Relaxed structures from a DFT study of W on Cu's site at the top of the slip by 1/6[11-2] on (111) in Cu (Fm-3m)

They can include metastable forms and reference structures, such as a clean host or a free molecule. Learned potentials proposed many of the starting structures, and made any amorphous part.

A guest at one site (Cu131W), relaxed in r2SCAN with the slip held:
132
Lattice="7.5852 -4.3793 0 0 8.7586 0 -0.5942 -0.343 22.775" pbc="T T T"
Cu 6.322 -3.647 0.991
Cu 2.528 -1.457 0.989
Cu 5.056 -1.459 0.992
Cu 1.264 0.73 0.994
Cu 3.793 0.728 0.992
Cu 6.32 0.731 0.992
Cu 0.002 2.918 0.989
Cu 2.527 2.92 0.992
Cu 5.054 2.918 0.987
Cu 1.265 5.108 0.992
Cu 3.793 5.107 0.992
Cu 0.002 7.299 0.991
Cu 6.326 -0.732 3.047
Cu 2.53 1.46 3.048
Cu 6.316 3.647 3.045
Cu 2.529 5.844 3.047
Cu 5.057 -2.919 3.055
Cu 1.263 -0.73 3.056
Cu 3.793 -0.731 3.055
Cu -0.001 1.459 3.056
Cu 5.056 1.459 3.054
Cu 3.792 3.649 3.054
Cu 1.264 3.651 3.055
Cu 0 5.839 3.055
Cu 3.793 -2.184 5.12
Cu 6.325 -2.19 5.121
Cu -0.009 -0.005 5.107
Cu 2.528 0 5.109
Cu 5.066 -0.006 5.107
Cu 1.264 2.19 5.109
Cu 3.792 2.189 5.112
Cu 6.317 2.186 5.115
Cu 0.005 4.377 5.12
Cu 2.528 4.39 5.107
Cu 5.052 4.377 5.115
Cu 1.266 6.573 5.121
Cu 6.309 -3.657 7.176
Cu 2.53 -1.452 7.189
Cu 5.067 -1.461 7.185
Cu 1.253 0.724 7.164
Cu 3.804 0.719 7.165
Cu 6.333 0.721 7.177
Cu 0.008 2.916 7.189
Cu 2.525 2.935 7.165
Cu 5.05 2.916 7.18
Cu 1.268 5.118 7.185
Cu 3.791 5.124 7.177
Cu -0.013 7.292 7.176
Cu 1.234 -0.761 9.247
Cu -0.042 1.449 9.247
Cu 5.103 1.452 9.24
Cu 3.809 3.694 9.24
Cu 5.054 -2.916 9.253
Cu 3.81 -0.751 9.277
Cu 6.324 -0.734 9.257
W 2.542 1.467 9.301
Cu 6.311 3.643 9.25
Cu 1.254 3.675 9.277
Cu 0.001 5.835 9.253
Cu 2.526 5.844 9.257
Cu 4.477 -1.824 11.396
Cu 6.997 -1.794 11.387
Cu 0.692 0.4 11.367
Cu 5.724 0.382 11.387
Cu 4.433 2.559 11.354
Cu 6.991 2.583 11.376
Cu 0.659 4.789 11.396
Cu 3.193 4.766 11.387
Cu 5.732 4.763 11.376
Cu 1.945 6.956 11.387
Cu 3.213 0.349 11.458
Cu 1.909 2.608 11.458
Cu 6.993 -3.262 13.448
Cu 6.987 1.124 13.45
Cu 5.725 3.305 13.432
Cu 4.467 5.489 13.45
Cu 0.671 7.687 13.448
Cu 3.204 -1.093 13.485
Cu 5.726 -1.07 13.454
Cu 1.931 1.115 13.475
Cu 4.467 1.12 13.469
Cu 0.655 3.321 13.485
Cu 3.204 3.308 13.469
Cu 1.937 5.494 13.454
Cu 5.725 -2.53 15.515
Cu 1.932 -0.345 15.523
Cu 4.462 -0.342 15.524
Cu 6.983 -0.335 15.529
Cu 0.667 1.846 15.523
Cu 3.198 1.846 15.528
Cu 5.73 1.853 15.514
Cu 1.935 4.035 15.524
Cu 4.47 4.036 15.514
Cu 6.992 4.037 15.512
Cu 0.672 6.223 15.515
Cu 3.201 6.215 15.529
Cu 4.462 -1.801 17.584
Cu 6.991 -1.803 17.58
Cu 0.668 0.386 17.582
Cu 3.198 0.386 17.585
Cu 5.724 0.392 17.585
Cu 1.933 2.576 17.585
Cu 4.464 2.577 17.579
Cu 6.993 2.576 17.577
Cu 0.671 4.765 17.584
Cu 3.202 4.761 17.585
Cu 5.727 4.768 17.577
Cu 1.934 6.956 17.58
Cu 6.99 -3.262 19.643
Cu 3.196 -1.073 19.647
Cu 5.728 -1.071 19.641
Cu 1.934 1.116 19.641
Cu 4.461 1.119 19.646
Cu 6.992 1.117 19.643
Cu 0.669 3.305 19.647
Cu 3.2 3.304 19.646
Cu 5.728 3.307 19.64
Cu 1.936 5.496 19.641
Cu 4.463 5.497 19.643
Cu 0.67 7.685 19.643
Cu 5.726 -2.531 21.704
Cu 1.933 -0.341 21.704
Cu 4.462 -0.343 21.702
Cu 6.99 -0.342 21.707
Cu 0.671 1.845 21.704
Cu 3.196 1.845 21.707
Cu 5.728 1.848 21.704
Cu 1.934 4.036 21.702
Cu 4.464 4.037 21.704
Cu 6.992 4.037 21.704
Cu 0.671 6.224 21.704
Cu 3.198 6.224 21.707

A guest at one site (Cu131W), relaxed in r2SCAN with the slip held:
132
Lattice="7.5852 -4.3793 0 0 8.7586 0 -0.5942 -0.343 22.775" pbc="T T T"
Cu 6.32 -3.651 0.99
Cu 2.529 -1.46 0.99
Cu 5.062 -1.463 0.981
Cu 1.266 0.731 0.982
Cu 3.793 0.729 0.989
Cu 6.321 0.73 0.989
Cu 0 2.921 0.99
Cu 2.528 2.92 0.989
Cu 5.051 2.916 0.98
Cu 1.264 5.116 0.981
Cu 3.792 5.109 0.989
Cu -0.001 7.299 0.99
Cu 1.264 -0.73 3.044
Cu 3.804 -0.736 3.04
Cu 0 1.46 3.044
Cu 2.529 1.46 3.044
Cu 6.309 3.643 3.041
Cu 1.264 3.663 3.04
Cu 5.06 -2.922 3.054
Cu 6.325 -0.731 3.055
Cu 5.053 1.457 3.053
Cu 3.788 3.648 3.053
Cu 0 5.843 3.054
Cu 2.529 5.844 3.055
Cu 3.802 -2.194 5.117
Cu 6.325 -2.192 5.122
Cu -0.018 -0.011 5.095
Cu 2.546 -0.011 5.094
Cu 5.067 -0.006 5.117
Cu 1.264 2.211 5.094
Cu 3.788 2.187 5.12
Cu 6.311 2.184 5.117
Cu 0.001 4.39 5.117
Cu 2.528 4.391 5.117
Cu 5.047 4.373 5.117
Cu 1.264 6.574 5.122
Cu 6.285 -3.648 7.193
Cu 2.547 -1.49 7.195
Cu 5.057 -1.459 7.192
W 1.263 0.729 7.202
Cu 3.828 0.73 7.19
Cu 6.322 0.728 7.189
Cu 5.057 2.92 7.188
Cu -0.017 2.951 7.195
Cu 2.546 2.95 7.19
Cu 1.265 5.109 7.192
Cu 3.791 5.111 7.189
Cu -0.017 7.266 7.193
Cu 5.043 -2.913 9.264
Cu 1.26 -0.751 9.302
Cu 3.786 -0.726 9.267
Cu 6.31 -0.73 9.271
Cu -0.021 1.466 9.302
Cu 2.56 1.478 9.296
Cu 5.073 1.465 9.261
Cu 1.265 3.642 9.267
Cu 3.806 3.661 9.261
Cu 6.323 3.65 9.26
Cu -0.001 5.824 9.264
Cu 2.523 5.829 9.271
Cu 4.465 -1.802 11.384
Cu 6.983 -1.79 11.412
Cu 0.67 0.387 11.403
Cu 3.198 0.381 11.404
Cu 5.724 0.391 11.387
Cu 1.929 2.579 11.404
Cu 4.46 2.575 11.377
Cu 6.995 2.577 11.386
Cu 0.672 4.767 11.384
Cu 3.2 4.762 11.387
Cu 5.729 4.77 11.386
Cu 1.941 6.943 11.412
Cu 5.726 3.306 13.447
Cu 6.991 -3.262 13.456
Cu 3.201 -1.075 13.458
Cu 5.72 -1.068 13.464
Cu 1.933 1.116 13.462
Cu 4.465 1.12 13.453
Cu 6.991 1.115 13.452
Cu 0.669 3.31 13.458
Cu 3.202 3.307 13.453
Cu 1.936 5.488 13.464
Cu 4.461 5.497 13.452
Cu 0.67 7.685 13.456
Cu 5.727 -2.533 15.513
Cu 1.934 -0.344 15.518
Cu 4.461 -0.339 15.521
Cu 6.991 -0.344 15.52
Cu 0.669 1.847 15.518
Cu 3.199 1.847 15.515
Cu 5.728 1.846 15.514
Cu 1.937 4.032 15.521
Cu 4.463 4.037 15.514
Cu 6.989 4.035 15.514
Cu 0.67 6.226 15.513
Cu 3.198 6.227 15.52
Cu 4.464 -1.802 17.575
Cu 6.99 -1.804 17.58
Cu 0.67 0.387 17.573
Cu 3.197 0.389 17.581
Cu 5.727 0.387 17.579
Cu 1.935 2.574 17.581
Cu 4.463 2.577 17.576
Cu 6.991 2.576 17.578
Cu 0.672 4.767 17.575
Cu 3.199 4.767 17.579
Cu 5.726 4.766 17.578
Cu 1.932 6.955 17.58
Cu 6.993 -3.264 19.638
Cu 3.198 -1.073 19.637
Cu 5.725 -1.072 19.641
Cu 1.931 1.115 19.64
Cu 4.464 1.118 19.64
Cu 6.992 1.116 19.639
Cu 0.67 3.306 19.637
Cu 3.2 3.307 19.64
Cu 5.727 3.307 19.638
Cu 1.934 5.494 19.641
Cu 4.462 5.498 19.639
Cu 0.67 7.688 19.638
Cu 5.729 -2.534 21.698
Cu 1.935 -0.344 21.702
Cu 4.461 -0.342 21.701
Cu 6.991 -0.344 21.701
Cu 0.669 1.848 21.702
Cu 3.196 1.845 21.697
Cu 5.729 1.847 21.701
Cu 1.934 4.035 21.701
Cu 4.464 4.038 21.701
Cu 6.99 4.036 21.702
Cu 0.67 6.229 21.698
Cu 3.198 6.226 21.701

A guest at one site (Cu131W), relaxed in r2SCAN with the slip held:
132
Lattice="7.5852 -4.3793 0 0 8.7586 0 -0.5942 -0.343 22.775" pbc="T T T"
Cu 6.321 -3.649 0.977
Cu 2.541 -1.467 0.974
Cu 5.061 -1.461 0.989
Cu 1.265 0.73 0.979
Cu 3.789 0.727 0.989
Cu 6.32 0.734 0.989
Cu 0 2.934 0.974
Cu 2.524 2.918 0.989
Cu 5.045 2.913 0.975
Cu 1.265 5.114 0.989
Cu 3.796 5.106 0.989
Cu 0 7.298 0.977
Cu 1.284 -0.742 3.026
Cu -0.001 1.483 3.026
Cu 6.302 3.639 3.026
Cu 5.061 -2.923 3.056
Cu 3.803 -0.736 3.053
Cu 6.322 -0.718 3.052
Cu 2.524 1.457 3.056
Cu 5.046 1.454 3.053
Cu 3.783 3.643 3.053
Cu 1.264 3.661 3.053
Cu -0.001 5.844 3.056
Cu 2.539 5.834 3.052
Cu 3.793 -2.19 5.127
Cu 6.303 -2.158 5.128
W 0 0 5.127
Cu 2.564 -0.001 5.127
Cu 5.057 0 5.127
Cu 1.282 2.221 5.127
Cu 3.792 2.189 5.127
Cu 6.303 2.159 5.128
Cu 0 4.38 5.127
Cu 2.528 4.379 5.127
Cu 5.021 4.379 5.128
Cu 1.283 6.538 5.128
Cu 6.302 -3.638 7.229
Cu 2.525 -1.457 7.199
Cu 5.046 -1.455 7.203
Cu 1.283 0.741 7.229
Cu 3.803 0.736 7.201
Cu 6.321 0.717 7.201
Cu 0.001 2.915 7.199
Cu 2.539 2.925 7.201
Cu 5.061 2.922 7.198
Cu 1.263 5.098 7.203
Cu 3.782 5.116 7.201
Cu 0 7.276 7.229
Cu 5.044 -2.915 9.282
Cu 1.265 -0.729 9.278
Cu 3.79 -0.728 9.267
Cu 6.32 -0.735 9.266
Cu 0.001 1.46 9.278
Cu 2.543 1.468 9.279
Cu 5.062 1.461 9.264
Cu 1.265 3.646 9.267
Cu 6.321 3.649 9.277
Cu 3.796 3.653 9.264
Cu -0.002 5.825 9.282
Cu 2.523 5.841 9.266
Cu 4.458 -1.798 11.397
Cu 6.989 -1.8 11.389
Cu 0.67 0.387 11.394
Cu 3.2 0.385 11.389
Cu 5.727 0.386 11.386
Cu 1.934 2.579 11.389
Cu 4.46 2.575 11.387
Cu 6.993 2.578 11.389
Cu 0.672 4.76 11.397
Cu 3.198 4.767 11.386
Cu 5.729 4.767 11.389
Cu 1.935 6.952 11.389
Cu 6.99 1.118 13.448
Cu 4.463 5.495 13.448
Cu 6.991 -3.261 13.452
Cu 3.196 -1.071 13.456
Cu 5.727 -1.074 13.455
Cu 1.935 1.117 13.45
Cu 4.464 1.116 13.452
Cu 0.671 3.303 13.456
Cu 3.198 3.308 13.452
Cu 5.726 3.306 13.45
Cu 1.933 5.496 13.455
Cu 0.671 7.685 13.452
Cu 5.726 -2.534 15.515
Cu 1.933 -0.341 15.515
Cu 4.463 -0.343 15.514
Cu 6.992 -0.342 15.51
Cu 0.671 1.844 15.515
Cu 3.199 1.847 15.511
Cu 5.727 1.846 15.513
Cu 1.934 4.037 15.514
Cu 4.462 4.037 15.513
Cu 6.991 4.036 15.508
Cu 0.668 6.226 15.515
Cu 3.2 6.227 15.51
Cu 4.461 -1.803 17.576
Cu 6.991 -1.803 17.571
Cu 0.667 0.385 17.575
Cu 3.199 0.388 17.575
Cu 5.728 0.386 17.574
Cu 1.936 2.577 17.575
Cu 4.463 2.577 17.573
Cu 6.991 2.579 17.573
Cu 0.67 4.765 17.576
Cu 3.198 4.768 17.574
Cu 5.729 4.764 17.573
Cu 1.934 6.956 17.571
Cu 6.99 -3.261 19.637
Cu 3.197 -1.072 19.636
Cu 5.727 -1.074 19.636
Cu 1.931 1.115 19.632
Cu 4.464 1.117 19.635
Cu 6.991 1.12 19.632
Cu 0.67 3.305 19.636
Cu 3.2 3.308 19.635
Cu 5.727 3.306 19.637
Cu 1.933 5.497 19.636
Cu 4.465 5.494 19.632
Cu 0.671 7.685 19.637
Cu 5.727 -2.531 21.699
Cu 1.935 -0.344 21.699
Cu 4.462 -0.343 21.699
Cu 6.991 -0.337 21.69
Cu 0.67 1.847 21.699
Cu 3.193 1.843 21.69
Cu 5.726 1.847 21.699
Cu 1.934 4.036 21.699
Cu 4.462 4.035 21.699
Cu 6.992 4.037 21.692
Cu 0.671 6.225 21.699
Cu 3.204 6.223 21.69

A guest at one site (Cu131W), relaxed in r2SCAN with the slip held:
132
Lattice="7.5852 -4.3793 0 0 8.7586 0 -0.5942 -0.343 22.775" pbc="T T T"
Cu 6.285 -3.649 0.998
Cu 2.547 -1.492 0.997
Cu 5.057 -1.46 0.997
W 1.265 0.73 0.997
Cu 3.829 0.729 0.996
Cu 6.321 0.73 0.997
Cu 5.057 2.92 0.997
Cu -0.019 2.951 0.997
Cu 2.546 2.951 0.996
Cu 1.264 5.109 0.997
Cu 3.793 5.109 0.997
Cu -0.018 7.267 0.998
Cu 5.047 -2.914 3.072
Cu 1.265 -0.752 3.099
Cu 3.79 -0.728 3.07
Cu 6.312 -0.725 3.073
Cu -0.019 1.471 3.099
Cu 2.547 1.471 3.099
Cu 5.066 1.465 3.073
Cu 1.265 3.646 3.07
Cu 3.802 3.655 3.073
Cu 6.324 3.651 3.069
Cu 0 5.828 3.072
Cu 2.528 5.828 3.073
Cu 3.789 -2.189 5.136
Cu 6.31 -2.183 5.149
Cu -0.001 -0.001 5.145
Cu 2.529 0 5.147
Cu 5.054 0.002 5.137
Cu 1.264 2.191 5.147
Cu 3.804 2.196 5.149
Cu 6.325 2.191 5.137
Cu -0.001 4.376 5.136
Cu 2.529 4.376 5.137
Cu 5.06 4.382 5.137
Cu 1.264 6.556 5.149
Cu 6.321 -3.649 7.2
Cu 2.529 -1.461 7.2
Cu 5.052 -1.457 7.208
Cu 1.263 0.729 7.206
Cu 3.793 0.731 7.2
Cu 6.321 0.73 7.201
Cu -0.001 2.92 7.2
Cu 2.53 2.919 7.2
Cu 5.062 2.922 7.209
Cu 1.264 5.104 7.208
Cu 3.793 5.109 7.201
Cu 0 7.298 7.2
Cu 5.058 -2.92 9.264
Cu 1.265 -0.731 9.263
Cu 3.79 -0.729 9.267
Cu 6.322 -0.73 9.264
Cu -0.001 1.461 9.263
Cu 2.529 1.46 9.263
Cu 5.056 1.458 9.264
Cu 1.264 3.647 9.267
Cu 3.791 3.649 9.264
Cu 6.324 3.651 9.268
Cu 0 5.841 9.264
Cu 2.529 5.84 9.264
Cu 4.464 -1.802 11.379
Cu 6.99 -1.804 11.384
Cu 0.67 0.387 11.378
Cu 3.197 0.389 11.384
Cu 5.727 0.386 11.382
Cu 1.935 2.575 11.384
Cu 4.463 2.577 11.381
Cu 6.991 2.576 11.384
Cu 0.671 4.767 11.379
Cu 3.198 4.767 11.382
Cu 5.726 4.767 11.384
Cu 1.932 6.956 11.384
Cu 6.993 -3.264 13.444
Cu 3.198 -1.073 13.441
Cu 5.725 -1.073 13.446
Cu 1.931 1.115 13.445
Cu 4.464 1.118 13.444
Cu 6.992 1.115 13.444
Cu 0.67 3.306 13.441
Cu 3.2 3.307 13.444
Cu 5.727 3.307 13.444
Cu 1.934 5.495 13.446
Cu 4.462 5.498 13.444
Cu 0.67 7.688 13.444
Cu 5.729 -2.534 15.502
Cu 1.935 -0.344 15.506
Cu 4.461 -0.342 15.505
Cu 6.991 -0.344 15.505
Cu 0.669 1.848 15.506
Cu 3.196 1.845 15.501
Cu 5.729 1.847 15.505
Cu 1.934 4.035 15.505
Cu 4.464 4.038 15.505
Cu 6.991 4.036 15.507
Cu 0.67 6.228 15.502
Cu 3.197 6.227 15.505
Cu 4.467 -1.805 17.56
Cu 6.991 -1.802 17.568
Cu 0.671 0.387 17.562
Cu 3.199 0.387 17.568
Cu 5.726 0.387 17.567
Cu 1.934 2.577 17.568
Cu 4.458 2.574 17.559
Cu 6.99 2.576 17.568
Cu 0.67 4.772 17.56
Cu 3.198 4.766 17.567
Cu 5.726 4.765 17.568
Cu 1.935 6.955 17.568
Cu 6.99 -3.262 19.622
Cu 3.21 -1.079 19.619
Cu 5.73 -1.074 19.632
Cu 1.935 1.117 19.624
Cu 4.46 1.114 19.632
Cu 6.99 1.12 19.632
Cu 0.67 3.319 19.619
Cu 3.195 3.305 19.632
Cu 5.716 3.3 19.62
Cu 1.935 5.5 19.632
Cu 4.465 5.494 19.632
Cu 0.67 7.685 19.622
Cu 5.73 -2.535 21.699
Cu 1.954 -0.355 21.67
Cu 4.472 -0.348 21.696
Cu 6.991 -0.332 21.696
Cu 3.195 1.845 21.7
Cu 5.717 1.841 21.696
Cu 0.67 1.869 21.67
Cu 1.934 4.047 21.696
Cu 4.453 4.031 21.696
Cu 6.972 4.025 21.67
Cu 0.669 6.23 21.699
Cu 3.208 6.221 21.696

A guest at one site (Cu131W), relaxed in r2SCAN with the slip held:
132
Lattice="7.5852 -4.3793 0 0 8.7586 0 -0.5942 -0.343 22.775" pbc="T T T"
Cu 6.331 -3.644 1.007
Cu 2.528 -1.471 1.007
Cu 5.057 -1.47 1.008
Cu 1.267 0.732 1.004
Cu 3.793 0.707 1.034
Cu 6.318 0.732 1.004
Cu -0.01 2.925 1.007
Cu 2.509 2.931 1.034
Cu 5.076 2.93 1.033
Cu 1.255 5.114 1.008
Cu 3.793 5.106 1.004
Cu 0.009 7.304 1.007
Cu 5.058 -2.923 3.072
Cu 1.268 -0.729 3.071
Cu 3.793 -0.743 3.084
Cu 6.317 -0.729 3.071
Cu 0.003 1.462 3.071
Cu 2.527 1.459 3.08
Cu 5.058 1.459 3.081
Cu 1.253 3.656 3.084
Cu 3.792 3.65 3.081
Cu 6.332 3.656 3.084
Cu -0.003 5.841 3.072
Cu 2.528 5.835 3.071
Cu 3.792 -2.195 5.143
Cu 6.321 -2.189 5.137
Cu 0.005 0.003 5.144
Cu 2.528 0 5.135
Cu 5.057 -0.001 5.135
Cu 1.264 2.19 5.135
Cu 3.791 2.189 5.141
Cu 6.322 2.19 5.135
Cu -0.005 4.382 5.143
Cu 2.527 4.38 5.135
Cu 5.058 4.379 5.135
Cu 1.265 6.569 5.137
Cu 6.319 -3.65 7.198
Cu 2.528 -1.458 7.198
Cu 5.057 -1.459 7.198
Cu 1.267 0.731 7.201
Cu 3.793 0.729 7.197
Cu 6.319 0.731 7.201
Cu 0.002 2.919 7.198
Cu 2.528 2.92 7.197
Cu 5.057 2.92 7.196
Cu 1.265 5.108 7.198
Cu 3.793 5.107 7.201
Cu -0.001 7.297 7.198
Cu 5.056 -2.919 9.261
Cu 1.263 -0.731 9.26
Cu 3.793 -0.73 9.263
Cu 6.323 -0.73 9.258
Cu -0.001 1.459 9.26
Cu 2.531 1.461 9.26
Cu 5.055 1.461 9.261
Cu 1.264 3.649 9.263
Cu 3.793 3.648 9.261
Cu 6.32 3.649 9.261
Cu 0 5.838 9.261
Cu 2.529 5.841 9.258
Cu 4.462 -1.804 11.38
Cu 6.991 -1.802 11.378
Cu 0.671 0.387 11.377
Cu 3.198 0.389 11.378
Cu 5.727 0.387 11.375
Cu 1.936 2.575 11.378
Cu 4.46 2.575 11.378
Cu 6.992 2.577 11.378
Cu 0.668 4.766 11.38
Cu 3.198 4.766 11.375
Cu 5.728 4.767 11.378
Cu 1.935 6.955 11.378
Cu 6.992 -3.261 13.44
Cu 3.198 -1.07 13.438
Cu 5.726 -1.072 13.44
Cu 1.934 1.117 13.442
Cu 4.463 1.116 13.441
Cu 6.989 1.118 13.44
Cu 0.672 3.305 13.438
Cu 3.198 3.307 13.441
Cu 5.724 3.305 13.437
Cu 1.934 5.495 13.44
Cu 4.463 5.494 13.44
Cu 0.672 7.686 13.44
Cu 5.726 -2.533 15.501
Cu 1.933 -0.343 15.503
Cu 4.464 -0.344 15.503
Cu 6.996 -0.346 15.495
Cu 0.669 1.846 15.503
Cu 3.2 1.847 15.497
Cu 5.727 1.846 15.503
Cu 1.934 4.038 15.503
Cu 4.463 4.037 15.503
Cu 6.986 4.034 15.494
Cu 0.67 6.226 15.501
Cu 3.199 6.231 15.495
Cu 4.463 -1.799 17.567
Cu 6.994 -1.805 17.567
Cu 0.659 0.38 17.554
Cu 3.199 0.386 17.557
Cu 5.738 0.38 17.554
Cu 1.933 2.577 17.557
Cu 4.464 2.577 17.558
Cu 6.988 2.574 17.567
Cu 0.674 4.765 17.567
Cu 3.198 4.779 17.554
Cu 5.723 4.765 17.567
Cu 1.933 6.959 17.567
Cu 6.982 -3.268 19.631
Cu 3.198 -1.069 19.634
Cu 5.736 -1.078 19.631
Cu 1.915 1.106 19.605
Cu 4.482 1.105 19.605
Cu 7.001 1.111 19.631
Cu 0.673 3.304 19.634
Cu 3.198 3.329 19.605
Cu 5.724 3.305 19.634
Cu 1.934 5.507 19.631
Cu 4.463 5.507 19.631
Cu 0.66 7.68 19.631
Cu 5.727 -2.533 21.707
Cu 1.916 -0.375 21.707
Cu 4.481 -0.375 21.707
Cu 6.991 -0.343 21.707
Cu 0.634 1.847 21.707
W 3.198 1.847 21.707
Cu 5.763 1.846 21.706
Cu 6.991 4.036 21.707
Cu 1.916 4.068 21.707
Cu 4.48 4.068 21.706
Cu 0.67 6.226 21.707
Cu 3.198 6.226 21.707
